Relaxed crystal structures

Li2CoSiO4 (Pmn21), relaxed in r2SCAN:
{"group": "Pmn2_1", "cell": {"a": 6.12, "b": 5.366, "c": 4.917}, "sites": [["Li", "4b", 0.2484, 0.3333, 0.986], ["Co", "2a", 0, 0.1615, 0.4872], ["Si", "2a", 0, 0.8273, -0.0069], ["O", "4b", 0.2185, 0.6818, 0.8835], ["O", "2a", 0, 0.1183, 0.8901], ["O", "2a", 0, 0.8256, 0.3259]]}

CoSiN2 (Pna21), relaxed in r2SCAN:
{"group": "Pna2_1", "cell": {"a": 5.202, "b": 6.256, "c": 4.99}, "sites": [["Co", "4a", 0.0833, 0.6253, 0.997], ["Si", "4a", 0.0741, 0.1256, 0.002], ["N", "4a", 0.0574, 0.0986, 0.3501], ["N", "4a", 0.1048, 0.6504, 0.4073]]}

CoMnSi2N4 (P21), relaxed in r2SCAN:
{"group": "P2_1", "cell": {"a": 6.341, "b": 5.036, "c": 5.216, "beta": 89.94}, "sites": [["Co", "2a", 0.6243, 0.997, 0.081], ["Mn", "2a", 0.8749, 0.9984, 0.5798], ["Si", "2a", 0.1274, -0.0002, 0.0702], ["Si", "2a", 0.3772, 0.0014, 0.5727], ["N", "2a", 0.0972, 0.3444, 0.0487], ["N", "2a", 0.4053, 0.3462, 0.5605], ["N", "2a", 0.6506, 0.4045, 0.1076], ["N", "2a", 0.8425, 0.4119, 0.6088]]}

CoFe2SiN4 (I-42m), relaxed in r2SCAN:
{"group": "I-42m", "cell": {"a": 4.408, "c": 8.677}, "sites": [["Fe", "4d", 0, 0.5, 0.25], ["Co", "2a", 0, 0, 0], ["Si", "2b", 0, 0, 0.5], ["N", "8i", 0.2264, 0.2264, 0.3817]]}

CoMnSi2N4 (C2), relaxed in r2SCAN:
{"group": "C2", "cell": {"a": 9.387, "b": 4.461, "c": 8.933, "beta": 118.38}, "sites": [["Co", "4c", 0.125, 0, 0.187], ["Mn", "4c", 0.1261, -0.0014, 0.6888], ["Si", "4c", 0.6244, 0.0006, 0.938], ["Si", "4c", 0.6254, -0.001, 0.437], ["N", "2a", 0, 0.3032, 0], ["N", "2b", 0, 0.3111, 0.5], ["N", "4c", -0.0027, 0.6921, 0.751], ["N", "4c", 0.248, 0.2439, 0.4029], ["N", "4c", 0.252, 0.256, 0.9049]]}

CoMnSi2N4 (P2221), relaxed in r2SCAN:
{"group": "P222_1", "cell": {"a": 4.457, "b": 8.258, "c": 4.47}, "sites": [["Co", "2c", 0, 0.8746, 0.25], ["Mn", "2d", 0.5, 0.6267, 0.25], ["Si", "2c", 0, 0.3737, 0.25], ["Si", "2d", 0.5, 0.1232, 0.25], ["N", "2a", 0.3037, 0, 0], ["N", "2b", 0.189, 0.5, 0], ["N", "4e", 0.2479, 0.2477, 0.4421]]}

CoMnSi2N4 (I-4), relaxed in r2SCAN:
{"group": "I-4", "cell": {"a": 4.464, "c": 8.256}, "sites": [["Co", "2a", 0, 0, 0], ["Mn", "2c", 0, 0.5, 0.25], ["Si", "2b", 0, 0, 0.5], ["Si", "2d", 0, 0.5, 0.75], ["N", "8g", 0.3076, 0.247, 0.1236]]}

CoMnSi2N4 (Pc), relaxed in r2SCAN:
{"group": "Pn", "cell": {"a": 5.039, "b": 5.215, "c": 6.34, "beta": 90.13}, "sites": [["Co", "2a", 0.997, 0.8308, 0.625], ["Mn", "2a", 0.9976, 0.3295, 0.8753], ["Si", "2a", -0.0009, 0.8238, 0.126], ["Si", "2a", -0.0005, 0.3191, 0.3761], ["N", "2a", 0.3434, 0.8098, 0.0952], ["N", "2a", 0.344, 0.2995, 0.4033], ["N", "2a", 0.4016, 0.8582, 0.6567], ["N", "2a", 0.4118, 0.358, 0.8487]]}
